Relaxed surfaces of Ba2NbTaC2N2 (Pmma)

Miller indices refer to the conventional cell with roughly a = 5.9 Å, b = 5.9 Å, c = 8.1 Å. A slab's termination, or an adsorbate's site, needn't be the most stable one. Unless it was free, the lattice is the bulk crystal's, which may come from another functional.

A (001) slab with Ba2N2NbTa beyond the crystal's formula (16 Ba, 14 C, 16 N, 8 Nb and 8 Ta atoms), relaxed in r2SCAN:
62
Lattice="8.2956 0 0 -0.0007 8.2956 0 0 0 29.4273" pbc="T T F"
Ba 1.055 3.102 7.77
Ba 5.174 3.102 7.788
Ba 1.047 7.255 7.774
Ba 5.177 7.255 7.767
N 7.262 0.984 8.049
N 7.261 5.231 8.043
N 3.111 0.999 8.161
N 3.112 5.206 8.164
Nb 7.262 1.096 9.908
Ta 7.262 5.121 9.916
Ta 3.112 1.033 10.031
Nb 3.112 5.177 10.016
C 7.269 3.112 10.384
C 0.981 0.973 10.638
C 5.246 0.957 10.631
C 3.104 3.098 10.62
C 0.965 5.242 10.635
C 5.262 5.259 10.63
C 3.116 7.26 10.875
Ta 1.041 3.109 11.214
Nb 5.181 3.109 11.227
Nb 1.112 7.253 11.341
Ta 5.115 7.253 11.331
N 1.015 3.119 13.111
N 5.203 3.119 13.109
N 1 7.24 13.231
N 5.222 7.241 13.231
Ba 3.103 1.053 13.402
Ba 7.266 1.051 13.362
Ba 3.103 5.167 13.382
Ba 7.265 5.164 13.384
Ba 1.03 3.131 16.043
Ba 5.192 3.129 16.046
Ba 5.192 7.242 16.026
Ba 1.029 7.245 16.065
N 3.073 1.055 16.196
N 7.295 1.056 16.196
N 3.092 5.177 16.318
N 7.28 5.176 16.317
Ta 3.18 1.043 18.097
Nb 7.183 1.043 18.087
Nb 3.114 5.187 18.2
Ta 7.254 5.187 18.213
C 5.178 1.036 18.552
C 3.033 3.037 18.798
C 7.33 3.054 18.792
C 5.191 5.197 18.807
C 3.049 7.339 18.796
C 7.314 7.323 18.789
C 1.026 5.184 19.043
Nb 5.183 3.119 19.411
Ta 5.183 7.263 19.396
Ta 1.033 3.175 19.511
Nb 1.033 7.2 19.52
N 5.183 3.089 21.263
N 5.184 7.296 21.266
N 1.034 3.064 21.384
N 1.033 7.312 21.379
Ba 3.121 5.193 21.639
Ba 3.118 1.041 21.661
Ba 7.248 1.041 21.654
Ba 7.24 5.193 21.658

A (001) slab (8 Ba, 8 C, 8 N, 4 Nb and 4 Ta atoms), relaxed in r2SCAN:
32
Lattice="5.8661 0 0 0 5.8656 0 0 0 29.4273" pbc="T T F"
Ba 1.467 0 7.909
Ba 4.4 2.933 7.893
N 4.4 0 8.12
N 1.467 2.933 8.116
Nb 4.4 0 9.986
Ta 1.467 2.933 9.997
C 0 1.474 10.647
C 2.933 1.474 10.647
C 0 4.392 10.647
C 2.933 4.392 10.647
Nb 1.467 0 11.307
Ta 4.4 2.933 11.296
N 1.467 0 13.191
N 4.4 2.933 13.193
Ba 4.4 0 13.367
Ba 1.467 2.933 13.389
Ba 4.4 2.933 16.038
Ba 1.467 0 16.06
N 4.4 0 16.236
N 1.467 2.933 16.235
Nb 4.4 0 18.12
Ta 1.467 2.933 18.131
C 0 1.474 18.78
C 2.933 1.474 18.78
C 0 4.392 18.78
C 2.933 4.392 18.78
Nb 1.467 0 19.442
Ta 4.4 2.933 19.431
N 1.467 0 21.308
N 4.4 2.933 21.311
Ba 4.4 0 21.519
Ba 1.467 2.933 21.534

A (001) slab with Ba8N2 beyond the crystal's formula (16 Ba, 8 C, 10 N, 4 Nb and 4 Ta atoms), relaxed in r2SCAN:
42
Lattice="8.2956 0 0 -0.0007 8.2956 0 0 0 26.984" pbc="T T F"
Ba 2.893 0.825 8.139
Ba 7.488 0.808 8.092
Ba 2.876 5.419 8.084
Ba 7.471 5.402 8.139
N 1.035 7.26 8.269
Ba 1.039 3.114 10.832
Ba 5.182 3.113 10.784
Ba 5.181 7.256 10.832
N 3.117 1.043 10.93
N 7.253 1.042 10.929
N 3.116 5.179 10.934
N 7.252 5.178 10.93
Ba 1.038 7.257 10.925
Ta 3.116 1.042 12.842
Nb 7.254 1.042 12.826
Nb 3.115 5.18 12.837
Ta 7.253 5.18 12.842
C 1.045 1.045 13.492
C 5.178 1.031 13.491
C 3.106 3.106 13.492
C 7.264 3.118 13.491
C 1.031 5.178 13.493
C 5.189 5.19 13.492
C 3.117 7.264 13.493
C 7.25 7.251 13.492
Ta 1.042 3.116 14.142
Nb 5.18 3.116 14.147
Ta 5.179 7.254 14.142
Nb 1.041 7.254 14.158
N 5.179 3.116 16.05
Ba 7.256 1.039 16.059
N 1.043 3.117 16.054
N 1.042 7.253 16.055
N 5.178 7.252 16.054
Ba 3.114 1.039 16.152
Ba 3.113 5.182 16.2
Ba 7.256 5.182 16.152
N 7.26 1.036 18.715
Ba 0.824 2.893 18.845
Ba 5.402 7.471 18.845
Ba 5.419 2.876 18.9
Ba 0.807 7.488 18.892

A (001) slab with Ba8N4 beyond the crystal's formula (16 Ba, 8 C, 12 N, 4 Nb and 4 Ta atoms), relaxed in r2SCAN:
44
Lattice="8.2956 0 0 -0.0007 8.2956 0 0 0 26.984" pbc="T T F"
Ba 6.893 1.038 8.003
Ba 3.476 5.185 8.001
Ba 3.45 1.039 8.06
Ba 6.919 5.184 8.06
N 5.182 3.111 8.21
N 5.182 7.259 8.202
Ba 1.042 3.112 10.779
Ba 5.181 3.112 10.849
Ba 1.041 7.259 10.795
Ba 5.18 7.259 10.836
N 3.073 1.037 10.94
N 7.296 1.037 10.933
N 3.073 5.185 10.944
N 7.296 5.185 10.929
Ta 3.101 1.037 12.84
Nb 7.268 1.037 12.818
Nb 3.101 5.185 12.83
Ta 7.268 5.185 12.83
C 1.036 1.042 13.499
C 5.184 1.031 13.486
C 3.099 3.105 13.498
C 7.269 3.116 13.485
C 1.026 5.179 13.499
C 5.196 5.191 13.486
C 3.111 7.264 13.498
C 7.259 7.253 13.485
Ta 5.194 7.259 14.144
Ta 1.027 3.111 14.154
Nb 5.194 3.111 14.154
Nb 1.027 7.258 14.166
N 5.221 3.111 16.04
N 5.222 7.259 16.044
Ba 3.115 1.037 16.148
N 0.999 3.11 16.055
Ba 3.114 5.184 16.135
N 0.999 7.258 16.051
Ba 7.254 1.037 16.19
Ba 7.253 5.184 16.205
N 3.113 1.036 18.782
N 3.113 5.184 18.774
Ba 1.376 3.111 18.924
Ba 4.845 7.257 18.924
Ba 4.819 3.111 18.983
Ba 1.402 7.257 18.981

A (001) slab with Ba4 beyond the crystal's formula (8 Ba, 4 C, 4 N, 2 Nb and 2 Ta atoms), relaxed in r2SCAN:
20
Lattice="5.8661 0 0 0 5.8656 0 0 0 26.6245" pbc="T T F"
Ba 4.4 0 8.005
Ba 1.467 2.933 8.034
Ba 4.4 2.933 10.647
Ba 1.467 0 10.662
N 4.4 0 10.752
N 1.467 2.933 10.756
Nb 4.4 0 12.657
Ta 1.467 2.933 12.672
C 0 1.473 13.312
C 2.933 1.473 13.312
C 0 4.392 13.312
C 2.933 4.392 13.312
Nb 1.467 0 13.967
Ta 4.4 2.933 13.953
N 1.467 0 15.873
N 4.4 2.933 15.869
Ba 4.4 0 15.962
Ba 1.467 2.933 15.977
Ba 1.467 0 18.62
Ba 4.4 2.933 18.59

A (001) slab with Ba2 beyond the crystal's formula (18 Ba, 16 C, 16 N, 8 Nb and 8 Ta atoms), relaxed in r2SCAN:
66
Lattice="8.2956 0 0 -0.0007 8.2956 0 0 0 34.7152" pbc="T T F"
Ba 3.11 1.038 8.057
Ba 0.953 3.194 10.529
Ba 5.263 3.19 10.546
Ba 0.957 7.18 10.546
Ba 5.267 7.175 10.528
N 3.109 1.038 10.604
N 7.258 1.036 10.802
N 3.111 5.185 10.802
N 7.259 5.184 10.827
Ta 3.11 1.038 12.562
Nb 7.259 1.037 12.646
Nb 3.11 5.185 12.646
Ta 7.259 5.184 12.708
C 5.158 1.033 13.248
C 3.115 7.286 13.248
C 1.063 1.042 13.251
C 3.105 3.084 13.251
C 7.264 3.111 13.33
C 1.037 5.179 13.33
C 5.184 5.189 13.329
C 7.253 7.259 13.329
Ta 1.047 3.101 13.938
Nb 5.175 3.101 13.948
Nb 1.046 7.268 13.948
Ta 5.174 7.269 13.933
N 1.054 3.093 15.837
N 5.168 3.094 15.833
N 1.053 7.275 15.833
N 5.167 7.276 15.83
Ba 3.114 1.034 16.029
Ba 7.256 1.034 16.013
Ba 3.113 5.187 16.013
Ba 7.255 5.188 16.041
Ba 1.04 3.108 18.674
Ba 5.182 3.108 18.702
Ba 1.039 7.262 18.702
Ba 5.181 7.262 18.686
N 3.128 1.02 18.885
N 7.242 1.021 18.882
N 3.127 5.201 18.882
N 7.241 5.202 18.878
Ta 3.121 1.027 20.782
Nb 7.249 1.027 20.767
Nb 3.12 5.195 20.767
Ta 7.248 5.195 20.777
C 1.042 1.037 21.386
C 3.11 3.106 21.386
C 7.258 3.116 21.385
C 1.031 5.185 21.385
C 5.18 1.01 21.467
C 5.19 5.211 21.464
C 3.137 7.263 21.467
C 7.232 7.253 21.464
Ta 1.036 3.111 22.007
Nb 5.185 3.111 22.069
Nb 1.036 7.258 22.069
Ta 5.185 7.258 22.154
N 1.036 3.112 23.888
N 5.184 3.111 23.913
N 1.036 7.26 23.913
N 5.186 7.257 24.111
Ba 3.027 1.12 24.187
Ba 7.338 1.115 24.169
Ba 3.032 5.106 24.169
Ba 7.342 5.101 24.186
Ba 5.185 7.258 26.659

A (001) slab with Ba4 beyond the crystal's formula (20 Ba, 16 C, 16 N, 8 Nb and 8 Ta atoms), relaxed in r2SCAN:
68
Lattice="8.2956 0 0 -0.0007 8.2956 0 0 0 34.7601" pbc="T T F"
Ba 3.11 5.185 8.066
Ba 7.258 5.186 8.092
Ba 1.043 2.969 10.602
Ba 5.178 2.978 10.62
Ba 1.042 7.39 10.622
Ba 5.178 7.399 10.604
N 3.111 5.186 10.657
N 7.259 5.185 10.667
N 3.11 1.036 10.87
N 7.258 1.035 10.874
Nb 3.11 5.185 12.592
Ta 7.258 5.185 12.607
Ta 3.111 1.036 12.742
Nb 7.259 1.036 12.73
C 1.033 5.181 13.227
C 5.188 5.19 13.226
C 3.106 3.132 13.302
C 7.264 3.141 13.307
C 3.115 7.237 13.306
C 7.253 7.227 13.31
C 1.043 1.041 13.386
C 5.179 1.031 13.386
Ta 1.037 3.13 13.953
Nb 5.184 3.129 13.966
Nb 1.037 7.24 13.971
Ta 5.184 7.24 13.958
N 1.038 3.146 15.851
N 5.184 3.144 15.851
N 1.037 7.226 15.858
N 5.183 7.223 15.857
Ba 7.259 1.042 16.04
Ba 3.11 5.18 16.036
Ba 3.11 1.042 16.065
Ba 7.259 5.18 16.055
Ba 1.036 3.116 18.705
Ba 5.185 3.115 18.724
Ba 1.036 7.254 18.72
Ba 5.185 7.253 18.695
N 3.112 1.073 18.903
N 7.258 1.07 18.903
N 7.257 5.149 18.909
N 3.111 5.152 18.909
Ta 3.111 1.056 20.802
Nb 7.258 1.056 20.789
Nb 3.111 5.166 20.794
Ta 7.258 5.166 20.807
C 1.042 1.068 21.45
C 3.116 7.265 21.374
C 7.252 7.254 21.374
C 5.18 1.059 21.455
C 3.107 3.106 21.534
C 7.262 3.115 21.534
C 1.031 5.154 21.453
C 5.189 5.164 21.458
Nb 1.036 7.26 22.03
Ta 5.184 7.26 22.018
Ta 1.037 3.111 22.153
Nb 5.184 3.11 22.168
N 1.037 7.261 23.886
N 5.185 7.26 23.89
Ba 7.252 0.906 24.138
N 1.036 3.111 24.093
N 5.184 3.11 24.103
Ba 3.117 5.318 24.14
Ba 3.117 0.897 24.156
Ba 7.252 5.326 24.158
Ba 1.037 3.11 26.668
Ba 5.185 3.111 26.694
